Relaxed crystal structures

NaAgTe (Pnma), relaxed in r2SCAN:
{"group": "Pnma", "cell": {"a": 7.816, "b": 4.568, "c": 8.476}, "sites": [["Na", "4c", 0.0295, 0.25, 0.6812], ["Ag", "4c", 0.1206, 0.25, 0.0545], ["Te", "4c", 0.7557, 0.25, 0.1234]]}

KAgTe (P4/nmm), relaxed in r2SCAN:
{"group": "P4/nmm", "origin": 2, "cell": {"a": 4.809, "c": 7.94}, "sites": [["Ag", "2a", 0.75, 0.25, 0], ["K", "2c", 0.25, 0.25, 0.6714], ["Te", "2c", 0.25, 0.25, 0.2134]]}

K2NaAgTe2 (P-4m2), relaxed in r2SCAN:
{"group": "P-4m2", "cell": {"a": 4.921, "c": 7.988}, "sites": [["Ag", "1a", 0, 0, 0], ["Na", "1b", 0.5, 0.5, 0], ["Te", "2g", 0, 0.5, 0.2167], ["K", "2g", 0, 0.5, 0.6654]]}

K3AgTe2 (R-3c), relaxed in r2SCAN:
{"group": "R-3c", "cell": {"a": 9.414, "c": 19.766}, "sites": [["Ag", "6b", 0, 0, 0], ["Te", "12c", 0, 0, 0.1328], ["K", "18e", 0.2863, 0, 0.25]]}

Rb3AgTe2 (R-3c), relaxed in r2SCAN:
{"group": "R-3c", "cell": {"a": 9.873, "c": 20.15}, "sites": [["Ag", "6b", 0, 0, 0], ["Te", "12c", 0, 0, 0.1304], ["Rb", "18e", 0.2862, 0, 0.25]]}

Cs3AgTe2 (R-3c), relaxed in r2SCAN:
{"group": "R-3c", "cell": {"a": 10.4, "c": 20.598}, "sites": [["Ag", "6b", 0, 0, 0], ["Te", "12c", 0, 0, 0.1276], ["Cs", "18e", 0.2857, 0, 0.25]]}

RbAgTe (P63/mmc), relaxed in r2SCAN:
{"group": "P6_3/mmc", "cell": {"a": 4.819, "c": 10.3}, "sites": [["Rb", "2a", 0, 0, 0], ["Ag", "2c", "1/3", "2/3", 0.25], ["Te", "2d", "1/3", "2/3", 0.75]]}
